Relaxed structures from a DFT study of an O vacancy near the interface of GeO2 on Ge(001)

They can include metastable forms and reference structures, such as a clean host or a free molecule. Learned potentials proposed many of the starting structures, and made any amorphous part.

A periodic cell (Ge248H12O125, charge +2), relaxed in HSE06:
385
Lattice="11.3532 11.3532 0 -11.3532 11.3532 0 0.4811 -0.3806 28.5721" pbc="T T T"
O 8.118 13.366 -0.002
H -7.036 9.307 0.059
H 4.243 9.388 0.057
O -6.318 16.108 0.145
O 4.961 16.214 0.137
O -5.592 11.907 0.537
O 5.827 11.842 0.605
O -2.78 8.219 0.791
O -8.211 14.171 0.845
O 3.152 14.163 0.842
O -2.809 19.631 0.753
H -0.231 5.426 0.988
H -0.2 16.801 0.994
Ge 2.027 7.414 1.293
Ge -1.587 9.443 1.314
Ge -4.185 12.719 1.273
Ge 2.039 18.763 1.297
Ge -1.57 20.807 1.346
Ge 7.21 12.706 1.36
Ge -9.404 12.989 1.429
Ge -7.493 9.169 1.497
Ge 3.822 9.194 1.501
Ge 1.923 13.036 1.472
Ge 4.257 15.379 1.526
Ge -1.17 15.732 1.504
Ge -1.189 4.374 1.555
Ge -7.097 15.348 1.552
Ge -3.909 7.107 1.656
Ge -3.892 18.516 1.681
Ge -2.757 11.199 2.61
Ge 0.166 2.745 2.749
Ge 0.183 8.368 2.671
Ge -8.325 11.167 2.712
Ge 3.006 11.191 2.722
Ge 8.617 11.182 2.674
Ge 0.191 19.702 2.682
Ge 2.935 5.632 2.762
Ge -5.461 14.103 2.845
Ge 0.147 14.13 2.782
Ge 5.892 14.136 2.843
Ge 2.931 16.98 2.777
Ge -5.619 8.358 2.861
Ge 5.714 8.392 2.856
Ge -2.628 5.6 3.045
Ge -2.618 16.942 3.013
Ge -1.306 12.613 4.079
Ge 10.074 12.616 4.099
Ge 1.536 4.187 4.193
Ge -9.844 9.862 4.154
Ge -4.166 9.874 4.156
Ge 1.498 9.87 4.154
Ge 7.182 9.869 4.183
Ge -6.884 12.584 4.174
Ge 4.467 12.606 4.165
Ge 1.528 15.56 4.218
Ge -4.106 4.161 4.323
Ge 4.393 6.916 4.27
Ge -1.146 7.033 4.287
Ge -4.11 15.512 4.302
Ge 4.396 18.264 4.283
Ge -1.148 18.372 4.288
Ge -8.343 14.076 5.539
Ge 3.005 14.08 5.544
Ge -2.648 2.685 5.607
Ge -8.397 8.418 5.591
Ge 2.954 8.425 5.58
Ge -2.684 8.466 5.57
Ge 0.091 11.256 5.591
Ge -2.653 14.043 5.601
Ge -2.689 19.803 5.576
Ge 0.106 22.601 5.599
Ge 0.197 5.572 5.698
Ge -5.502 11.244 5.669
Ge 5.839 11.258 5.668
Ge -5.544 16.903 5.703
Ge 0.188 16.931 5.721
Ge 5.807 16.897 5.719
Ge -1.256 4.129 7.039
Ge -4.085 7.025 7.01
Ge -6.955 9.813 7.027
Ge 4.393 9.817 7.02
Ge 10.054 9.845 7.046
Ge -1.299 9.851 7.047
Ge -9.791 12.682 6.971
Ge 1.557 12.681 6.968
Ge -1.262 15.479 7.048
Ge -4.09 18.373 7.015
Ge 1.606 7.005 7.072
Ge -4.075 12.666 7.059
Ge 7.278 12.663 7.06
Ge -6.964 15.462 7.059
Ge 4.386 15.456 7.069
Ge 1.601 18.362 7.089
Ge -2.685 5.583 8.416
Ge 0.142 8.414 8.445
Ge 5.836 8.416 8.447
Ge -8.379 11.263 8.401
Ge 2.971 11.26 8.4
Ge -2.692 16.935 8.422
Ge 0.174 2.724 8.451
Ge 3.007 5.569 8.487
Ge -5.512 8.41 8.451
Ge -2.679 11.259 8.502
Ge 8.668 11.252 8.502
Ge -5.512 14.076 8.463
Ge 0.177 14.074 8.453
Ge 5.84 14.067 8.467
Ge 3.002 16.914 8.493
Ge 0.132 19.77 8.457
Ge -4.099 4.179 9.839
Ge -9.777 9.842 9.832
Ge 1.582 9.836 9.834
Ge 4.39 12.65 9.847
Ge -6.965 12.663 9.842
Ge -4.102 15.537 9.847
Ge -1.241 1.319 9.892
Ge 1.573 4.146 9.889
Ge -6.908 6.981 9.884
Ge -1.273 6.98 9.857
Ge 4.447 6.992 9.887
Ge -4.114 9.831 9.894
Ge 7.23 9.831 9.899
Ge -1.23 12.672 9.896
Ge 1.574 15.488 9.899
Ge -1.288 18.337 9.867
Ge 0.186 -0.123 11.285
Ge 3.013 2.733 11.301
Ge -2.664 2.793 11.258
Ge 0.141 5.569 11.288
Ge 5.845 5.561 11.31
Ge -8.343 8.439 11.252
Ge -2.679 8.395 11.292
Ge 3.014 8.444 11.268
Ge 8.654 8.402 11.308
Ge 0.197 11.226 11.288
Ge 5.775 11.245 11.294
Ge -5.575 11.251 11.272
Ge -2.656 14.15 11.252
Ge 3.017 14.065 11.309
Ge 0.133 16.919 11.281
Ge 5.843 16.898 11.304
Ge 1.596 7.004 12.641
Ge -4.149 12.75 12.57
Ge 7.195 12.752 12.594
Ge 1.584 18.358 12.624
Ge 1.618 1.276 12.704
Ge -1.256 4.164 12.748
Ge 4.417 4.16 12.739
Ge -4.103 6.97 12.705
Ge 7.236 6.98 12.74
Ge -6.972 9.845 12.741
Ge -1.217 9.802 12.687
Ge 10.121 9.812 12.693
Ge 1.63 12.609 12.725
Ge -1.255 15.521 12.748
Ge 4.425 15.489 12.742
Ge 4.378 9.846 12.777
Ge -2.725 11.319 13.881
Ge 8.634 11.338 13.912
Ge 0.219 2.697 14.093
Ge 2.969 5.611 14.11
Ge -5.551 8.38 14.1
Ge 0.237 8.376 14.125
Ge 0.219 14.044 14.086
Ge -5.502 14.079 14.131
Ge 2.959 16.949 14.07
Ge 0.224 19.729 14.112
Ge -2.687 5.6 14.164
Ge 5.78 8.381 14.161
Ge -8.357 11.263 14.232
Ge 5.842 14.063 14.179
Ge -2.672 16.964 14.174
Ge 2.996 11.251 14.294
Ge -4.05 9.872 15.3
Ge 7.301 9.889 15.324
Ge -1.288 12.603 15.365
Ge 10.069 12.63 15.405
Ge 1.613 4.134 15.511
Ge 1.616 15.484 15.499
Ge 4.315 18.372 15.537
Ge -4.096 4.163 15.581
Ge -1.185 6.972 15.55
Ge 4.274 7.043 15.642
Ge -6.839 12.629 15.621
Ge -4.108 15.526 15.554
Ge -1.174 18.333 15.58
Ge 1.554 21.161 15.641
Ge 1.554 9.781 15.71
Ge 4.501 12.627 15.709
Ge -2.199 8.951 16.556
Ge 9.171 8.98 16.562
Ge -0.461 10.766 16.712
Ge 10.924 10.786 16.729
Ge -2.396 2.913 16.826
Ge -2.426 14.233 16.76
Ge 3.338 3.035 16.904
Ge -0.012 5.294 16.902
Ge 5.637 5.459 16.895
Ge -5.344 11.143 16.88
Ge 6.035 11.141 16.948
Ge -0.021 16.604 16.907
Ge 5.627 16.814 16.873
Ge 3.298 14.42 16.969
Ge 2.983 19.765 17.098
Ge 2.947 8.43 17.291
O -1.295 15.45 17.311
O -1.258 4.133 17.364
O 4.501 4.24 17.509
O 4.469 15.634 17.543
H -4.458 11.983 17.798
H 6.934 11.992 17.847
O -4.964 6.442 18.145
H 0.595 5.696 18.228
O -2.944 8.803 18.165
O 8.422 8.851 18.182
O 2.033 18.674 18.214
O 6.394 6.344 18.252
Ge -6.693 9.729 18.335
O -2.883 13.513 18.328
H 0.548 16.847 18.29
O 2.617 2.431 18.405
Ge 4.725 9.701 18.435
O -0.442 11.476 18.351
O 10.963 11.452 18.392
O 8.503 13.549 18.387
O 2.434 13.902 18.445
O 2.062 7.499 18.584
O -7.46 11.05 19.239
O -0.703 18.755 19.283
O -0.683 7.533 19.408
O 3.995 11.022 19.364
Ge 0.99 19.164 19.516
O -5.879 8.748 19.572
O -4.626 15.226 19.613
O 6.764 15.298 19.585
Ge -2.121 19.748 19.641
O 1.198 20.877 19.618
Ge -5.011 7.245 19.693
Ge -2.179 8.423 19.675
O 5.505 8.665 19.666
Ge 6.397 7.177 19.777
Ge -3.116 14.359 19.809
Ge 0.959 7.999 19.85
O 1.102 9.736 19.922
Ge 11.255 10.665 19.906
Ge -0.286 10.796 19.932
Ge 8.268 14.42 19.869
Ge 2.681 2.972 20.051
Ge 2.595 14.289 20.13
O -1.738 15.362 20.243
O -1.708 4.038 20.308
O 3.835 4.271 20.288
O 3.839 15.477 20.324
O 1.124 3.624 20.432
O -3.43 7.494 20.436
O 8.006 7.468 20.446
O 9.851 9.784 20.506
O -1.695 9.902 20.48
O 1.14 15.108 20.713
Ge 5.497 15.805 20.696
Ge -5.859 15.736 20.756
O -5.775 6.176 20.86
Ge -7.324 11.539 20.886
O 0.539 0.443 21.024
O 5.773 6.094 21.049
Ge 4.005 11.554 21.002
O 0.061 12.137 20.97
O 2.849 12.853 21.086
O -8.203 13.024 21.114
O 1.466 18.453 21.057
O -3.284 13.264 21.152
O 8.002 13.3 21.18
O -5.656 11.889 21.303
Ge -0.339 3.771 21.356
Ge -0.454 15.101 21.366
O 1.308 7.41 21.451
O 5.588 12.092 21.479
O -7.824 10.214 21.896
O 3.665 10.198 22.054
Ge -4.76 13.16 22.068
Ge 6.56 13.367 22.147
O -5.588 14.715 22.16
O 5.871 14.967 22.18
O -0.247 5.178 22.343
O -0.517 16.666 22.323
O -0.65 2.459 22.451
O -5.603 8.415 22.558
O 5.971 8.426 22.649
Ge 0.748 18.033 22.551
Ge 0.19 0.951 22.654
Ge -0.141 12.386 22.681
O -0.792 14.017 22.664
Ge 0.573 6.611 22.821
Ge -6.881 9.474 23.156
O -3.376 17.506 23.169
Ge 4.671 9.473 23.263
O -1.235 11.215 23.28
O -0.634 18.878 23.29
O 10.548 11.094 23.382
O 1.663 1.114 23.561
O -3.53 6.46 23.647
Ge 6.47 7.028 23.577
O -0.75 7.449 23.649
O 3.411 14.208 23.594
H -7.166 14.527 23.643
Ge -1.685 17.486 23.602
Ge -5.123 7.183 23.729
O 1.292 12.373 23.668
O -4.361 12.832 23.715
O 1.933 17.514 23.677
O 6.913 13.076 23.81
O 1.95 6.254 23.851
O 4.822 17.461 23.922
O 3.34 3.51 23.952
H 3.982 14.869 23.999
O 5.038 6.133 24.072
O -8.061 8.551 24.064
O -6.293 10.796 24.128
O 3.642 8.523 24.295
O 5.282 10.692 24.344
Ge 3.339 18.219 24.508
Ge 2.203 2.389 24.63
Ge -2.036 6.705 24.618
Ge 3.437 6.808 24.568
O -3.409 10.33 24.634
O 8.09 10.619 24.577
Ge -4.767 11.422 24.649
Ge 2.082 13.651 24.555
Ge 6.699 11.626 24.716
O 0.947 14.957 24.779
O 0.807 3.384 24.878
Ge -1.798 10.986 24.925
Ge 9.753 11.049 24.94
O 7.16 7.841 25.023
O -5.271 8.202 25.148
O -1.32 16.689 25.082
O -1.336 5.226 25.214
O -0.884 9.681 25.595
H -1.783 12.258 25.748
H 9.915 12.334 25.729
O 10.253 9.61 25.802
Ge -0.119 15.676 25.933
Ge -0.124 4.273 26.027
O -2.599 7.61 26.018
O -8.428 12.954 26.01
O 2.694 13.025 26.054
O 3.13 17.897 26.203
O 3.277 6.59 26.296
O -9.824 10.441 26.305
O -4.945 11.998 26.281
O 1.646 10.339 26.426
O 6.451 12.201 26.352
Ge -4.237 7.99 26.523
Ge 6.62 8.022 26.601
O -1.039 14.418 26.718
O 0.69 7.733 26.792
O 0.675 19.142 26.835
O -0.974 3.011 26.887
Ge 0.24 9.404 26.87
Ge 0.223 20.807 26.912
Ge -8.697 11.567 27.017
O 0.962 5.076 27.146
Ge 2.522 11.661 27.104
O 6.555 9.559 27.243
O 0.816 16.492 27.153
O -4.943 6.593 27.273
Ge 1.867 6.571 27.394
O 6.221 6.62 27.41
O -7.199 10.723 27.369
Ge 1.819 17.941 27.4
O -4.472 9.436 27.472
Ge -5.46 10.901 27.528
O 4.089 11.002 27.515
Ge 5.799 11.167 27.565
O -3.23 15.797 27.645
O -3.296 4.294 27.695
Ge -2.018 14.616 28.181
Ge -2.034 3.217 28.269
Ge -4.431 5.402 28.448
O -0.443 9.81 28.421
O -9.544 12.014 28.471
O 1.659 12.118 28.536
O -2.811 13.075 28.495
Ge -4.42 16.725 28.533
O -0.354 21.206 28.511

A periodic cell (Ge248H12O125, charge +1, net moment 1 μB), relaxed in HSE06:
385
Lattice="11.3532 11.3532 0 -11.3532 11.3532 0 0.4811 -0.3806 28.5721" pbc="T T T"
H 4.261 9.348 0.035
H -7.008 9.291 0.069
O -6.368 16.178 0.115
O 4.966 16.225 0.128
O 6.078 11.496 0.456
O -5.578 11.896 0.552
O -2.781 8.224 0.802
O -8.209 14.171 0.835
O -2.798 19.609 0.802
O 3.076 14.233 0.86
H -0.208 5.409 0.996
H -0.219 16.808 1.005
Ge 2.026 7.43 1.302
Ge -1.591 9.448 1.337
Ge 7.223 12.607 1.255
Ge -4.179 12.724 1.286
Ge 2.05 18.757 1.299
Ge -1.572 20.804 1.349
Ge -1.174 4.352 1.538
Ge -7.481 9.162 1.502
Ge 3.828 9.203 1.481
Ge -9.381 12.984 1.452
Ge 1.87 13.072 1.473
Ge -7.097 15.376 1.513
Ge 4.253 15.387 1.515
Ge -1.197 15.743 1.512
Ge -3.902 7.097 1.654
Ge -3.926 18.481 1.663
Ge -2.759 11.204 2.627
Ge 0.179 8.363 2.68
Ge -8.3 11.164 2.726
Ge 2.974 11.195 2.684
Ge 8.632 11.184 2.675
Ge 5.886 14.063 2.749
Ge 0.203 19.707 2.674
Ge 0.176 2.738 2.754
Ge 2.933 5.636 2.757
Ge 5.712 8.39 2.847
Ge -5.464 14.129 2.828
Ge 0.119 14.153 2.803
Ge 2.944 16.985 2.786
Ge -5.611 8.348 2.866
Ge -2.624 5.573 3.026
Ge -2.636 16.956 3.021
Ge 1.491 9.875 4.148
Ge -1.314 12.62 4.095
Ge 4.45 12.593 4.13
Ge 10.084 12.609 4.1
Ge 1.541 4.19 4.192
Ge -9.832 9.859 4.154
Ge -4.165 9.87 4.161
Ge 7.179 9.869 4.17
Ge -6.867 12.598 4.171
Ge 1.526 15.571 4.22
Ge 4.391 6.923 4.265
Ge -1.153 7.015 4.28
Ge -4.113 15.516 4.306
Ge 7.233 15.46 4.258
Ge 4.402 18.263 4.291
Ge -1.151 18.381 4.279
Ge -8.339 14.077 5.537
Ge 3.006 14.077 5.526
Ge -2.654 2.677 5.59
Ge -8.392 8.417 5.596
Ge 2.948 8.427 5.574
Ge -2.684 8.453 5.564
Ge 0.089 11.256 5.591
Ge 5.83 11.257 5.647
Ge -2.663 14.046 5.61
Ge -2.689 19.811 5.569
Ge 0.114 22.595 5.598
Ge 0.196 5.567 5.696
Ge -5.497 11.248 5.669
Ge -5.55 16.907 5.701
Ge 0.186 16.944 5.718
Ge 5.817 16.861 5.684
Ge -1.263 4.124 7.028
Ge -4.087 7.002 6.989
Ge -6.952 9.817 7.024
Ge -1.3 9.844 7.041
Ge 4.391 9.819 7.011
Ge 10.055 9.845 7.043
Ge -9.787 12.68 6.968
Ge 1.56 12.681 6.959
Ge 7.271 12.659 7.046
Ge -1.261 15.485 7.043
Ge -4.089 18.375 7.008
Ge 1.602 7.006 7.068
Ge -4.075 12.664 7.066
Ge 4.387 15.448 7.055
Ge -6.964 15.464 7.059
Ge 1.601 18.364 7.09
Ge 0.17 2.721 8.442
Ge -2.687 5.578 8.409
Ge -5.509 8.398 8.434
Ge 0.138 8.412 8.444
Ge 5.836 8.419 8.439
Ge -8.377 11.263 8.401
Ge 2.971 11.261 8.394
Ge 0.179 14.076 8.444
Ge -2.691 16.938 8.418
Ge 3.004 5.57 8.483
Ge -2.678 11.251 8.5
Ge 8.665 11.253 8.492
Ge -5.515 14.075 8.464
Ge 5.839 14.064 8.459
Ge 3.007 16.91 8.483
Ge 0.133 19.771 8.457
Ge -4.101 4.177 9.834
Ge -9.774 9.841 9.831
Ge 1.581 9.837 9.826
Ge -6.966 12.661 9.843
Ge 4.389 12.65 9.843
Ge -4.1 15.536 9.842
Ge -1.243 1.318 9.886
Ge 1.568 4.144 9.883
Ge -6.906 6.979 9.876
Ge -1.279 6.977 9.852
Ge 4.446 6.993 9.879
Ge -4.114 9.819 9.885
Ge 7.231 9.831 9.894
Ge -1.227 12.67 9.886
Ge 1.577 15.487 9.892
Ge -1.286 18.337 9.865
Ge -8.34 8.436 11.249
Ge -2.654 14.145 11.244
Ge 0.188 -0.122 11.279
Ge 3.01 2.732 11.298
Ge -2.666 2.792 11.253
Ge 0.135 5.566 11.281
Ge 5.844 5.56 11.301
Ge -2.682 8.392 11.294
Ge 3.014 8.446 11.259
Ge 8.657 8.403 11.304
Ge -5.576 11.241 11.265
Ge 0.199 11.227 11.282
Ge 5.775 11.246 11.288
Ge 3.018 14.066 11.308
Ge 0.138 16.918 11.275
Ge 5.844 16.899 11.299
Ge 1.591 7.005 12.626
Ge -4.149 12.742 12.56
Ge 7.194 12.752 12.591
Ge 1.59 18.353 12.623
Ge 1.618 1.275 12.702
Ge -1.258 4.161 12.745
Ge 4.419 4.159 12.732
Ge -4.107 6.967 12.71
Ge 7.234 6.979 12.729
Ge -6.971 9.841 12.742
Ge -1.216 9.803 12.682
Ge 10.127 9.813 12.687
Ge 1.63 12.609 12.724
Ge -1.252 15.517 12.74
Ge 4.426 15.493 12.741
Ge 4.376 9.849 12.769
Ge -2.724 11.319 13.879
Ge 8.638 11.339 13.903
Ge 0.216 2.693 14.092
Ge 2.962 5.612 14.091
Ge -5.555 8.376 14.112
Ge 0.242 8.379 14.117
Ge 5.776 8.38 14.147
Ge 0.219 14.045 14.085
Ge -5.5 14.072 14.123
Ge 2.962 16.948 14.079
Ge 0.232 19.729 14.106
Ge -2.688 5.596 14.164
Ge -8.356 11.263 14.232
Ge 5.841 14.067 14.175
Ge -2.675 16.958 14.159
Ge 2.996 11.252 14.293
Ge -4.044 9.869 15.301
Ge 7.299 9.886 15.303
Ge -1.293 12.61 15.364
Ge 10.071 12.624 15.407
Ge 1.617 4.133 15.498
Ge -1.179 6.971 15.538
Ge -4.104 15.518 15.545
Ge 1.617 15.48 15.503
Ge -4.095 4.158 15.584
Ge 4.265 7.042 15.619
Ge -6.835 12.629 15.624
Ge -1.176 18.328 15.558
Ge 4.309 18.371 15.559
Ge 1.56 21.159 15.645
Ge 1.558 9.777 15.711
Ge 4.498 12.636 15.705
Ge 9.162 8.965 16.541
Ge -2.188 8.947 16.552
Ge -0.461 10.77 16.701
Ge 10.914 10.764 16.72
Ge -2.389 2.911 16.831
Ge -2.42 14.241 16.775
Ge 3.336 3.039 16.904
Ge -0.003 5.297 16.89
Ge 5.629 5.457 16.858
Ge -5.327 11.15 16.881
Ge 6.044 11.152 16.919
Ge -0.019 16.617 16.896
Ge 5.632 16.808 16.883
Ge 3.295 14.42 16.989
Ge -8.361 8.435 17.128
Ge 2.962 8.431 17.289
O -1.29 15.465 17.315
O -1.252 4.139 17.351
O 4.494 4.251 17.505
O 4.467 15.637 17.554
H -4.433 12.001 17.783
H 6.951 12.003 17.811
H 0.607 5.704 18.212
O -4.941 6.421 18.154
O 6.396 6.407 18.154
O -2.911 8.776 18.167
O 8.414 8.836 18.157
O -0.472 11.492 18.334
O -2.875 13.529 18.341
H 0.565 16.906 18.263
O 2.033 18.765 18.29
O 2.587 2.421 18.381
Ge -6.653 9.729 18.351
Ge 4.738 9.731 18.412
O 10.94 11.404 18.387
O 8.528 13.552 18.397
O 2.434 13.92 18.47
O 2.098 7.489 18.589
O -7.42 11.041 19.255
O 4.025 11.07 19.323
O -0.692 18.799 19.286
O -0.641 7.513 19.423
O -5.843 8.73 19.575
O 5.553 8.717 19.629
O -4.603 15.284 19.579
O 6.765 15.269 19.598
Ge 0.984 19.226 19.598
Ge -2.155 19.729 19.629
Ge -4.982 7.222 19.705
Ge 6.373 7.184 19.713
Ge -2.142 8.398 19.677
O 1.12 9.753 19.824
Ge -3.12 14.381 19.823
O 1.153 20.934 19.822
Ge 0.997 8.014 19.85
Ge 11.148 10.684 19.947
Ge -0.275 10.799 19.905
Ge 8.286 14.421 19.88
Ge 2.631 2.919 20.046
Ge 2.608 14.283 20.163
O -1.713 4.076 20.306
O 3.841 4.148 20.292
O -1.721 15.364 20.25
O 1.099 3.644 20.404
O 7.984 7.411 20.398
O -3.396 7.473 20.436
O 3.861 15.462 20.363
O 9.745 9.784 20.507
O -1.662 9.883 20.473
Ge -5.86 15.763 20.721
Ge 5.521 15.781 20.733
O 1.153 15.099 20.752
O 5.623 6.138 20.911
O -5.742 6.157 20.877
Ge -7.358 11.544 20.906
O 0.25 0.575 21.031
Ge 4.052 11.555 20.982
O 0.086 12.126 20.953
O 2.871 12.835 21.096
O -8.427 12.9 21.076
O 1.452 18.436 21.098
O -3.32 13.277 21.151
O 8.066 13.306 21.201
O -5.732 12.028 21.32
Ge -0.338 3.845 21.357
O 5.632 12.143 21.406
Ge -0.45 15.112 21.392
O 1.354 7.523 21.48
O -7.791 10.189 21.903
O 3.741 10.141 21.954
Ge -4.786 13.254 22.102
Ge 6.618 13.349 22.17
O -5.474 14.862 22.168
O 5.929 14.955 22.215
O -0.215 5.301 22.262
O -0.518 16.657 22.366
O -0.646 2.63 22.561
O -5.569 8.405 22.568
Ge 0.741 18.01 22.598
Ge -0.047 1.007 22.688
Ge -0.124 12.375 22.662
O -0.802 13.992 22.655
Ge 0.65 6.671 22.839
O 6.036 8.46 22.834
Ge -6.845 9.465 23.166
O -3.385 17.501 23.156
Ge 4.678 9.502 23.276
O -1.208 11.195 23.264
O 10.183 11.224 23.345
O -0.627 18.873 23.332
O 1.31 12.364 23.646
O 3.402 14.237 23.604
O 1.369 0.977 23.704
O 3.453 2.867 23.676
O -3.479 6.478 23.66
Ge -5.082 7.184 23.748
O -0.675 7.486 23.698
O -4.365 12.875 23.733
Ge -1.718 17.509 23.658
O 1.956 17.507 23.705
O 2.044 6.265 23.827
Ge 6.568 7.102 23.824
O 7.028 13.03 23.815
H 3.985 14.863 24.042
O 4.859 17.466 23.958
O -8.026 8.548 24.076
O -6.267 10.791 24.134
H 4.076 3.412 24.164
O 5.068 6.226 24.198
O 5.18 10.896 24.18
O 3.56 8.619 24.274
Ge 3.363 18.22 24.525
Ge 2.144 2.235 24.627
Ge -1.977 6.721 24.625
Ge 3.468 6.918 24.63
O -3.39 10.374 24.643
Ge 2.079 13.641 24.552
Ge -4.758 11.455 24.654
Ge 6.616 11.654 24.782
O 0.914 14.921 24.773
O 0.998 3.514 24.903
O 7.974 10.587 24.871
Ge -1.778 11.035 24.915
Ge 9.661 11.045 25.009
O -1.302 16.697 25.119
O -1.284 5.221 25.182
O 7.497 7.723 25.152
O -5.216 8.218 25.156
O -0.858 9.761 25.632
O 10.324 9.584 25.707
H -1.76 12.337 25.692
H 9.923 12.288 25.837
Ge -0.116 15.661 25.948
Ge -0.073 4.285 26.023
O -2.543 7.622 26.029
O 2.691 13.012 26.046
O -8.519 12.894 26.069
O 3.138 17.937 26.226
O 3.225 6.615 26.329
O -4.943 12.007 26.295
O -9.761 10.308 26.374
O 6.24 12.244 26.38
Ge -4.184 7.997 26.531
O 1.704 10.325 26.536
O -1.047 14.421 26.745
O -0.938 3.004 26.844
O 0.647 7.758 26.827
Ge 7.143 8.169 26.821
O 5.917 9.462 26.772
Ge 0.246 9.44 26.912
O 0.602 19.072 26.904
Ge 0.204 20.754 26.91
Ge -8.695 11.492 27.07
O 0.917 5.112 27.208
Ge 2.486 11.725 27.183
O 0.877 16.436 27.154
O -4.894 6.588 27.258
Ge 1.835 6.605 27.428
O 6.292 6.706 27.354
O -7.167 10.699 27.39
Ge 1.819 17.917 27.414
O -4.431 9.438 27.486
Ge -5.431 10.896 27.539
Ge 5.703 11.038 27.515
O -3.269 15.781 27.648
O -3.274 4.278 27.693
O 4.017 11.254 27.864
Ge -2.003 3.193 28.235
Ge -2.049 14.632 28.19
Ge -4.411 5.391 28.439
Ge -4.467 16.805 28.441
O -0.454 9.839 28.458
O -9.534 11.935 28.528
O 1.534 12.249 28.541
O 8.63 12.959 28.511
O -2.804 13.068 28.508
O -0.443 21.205 28.47
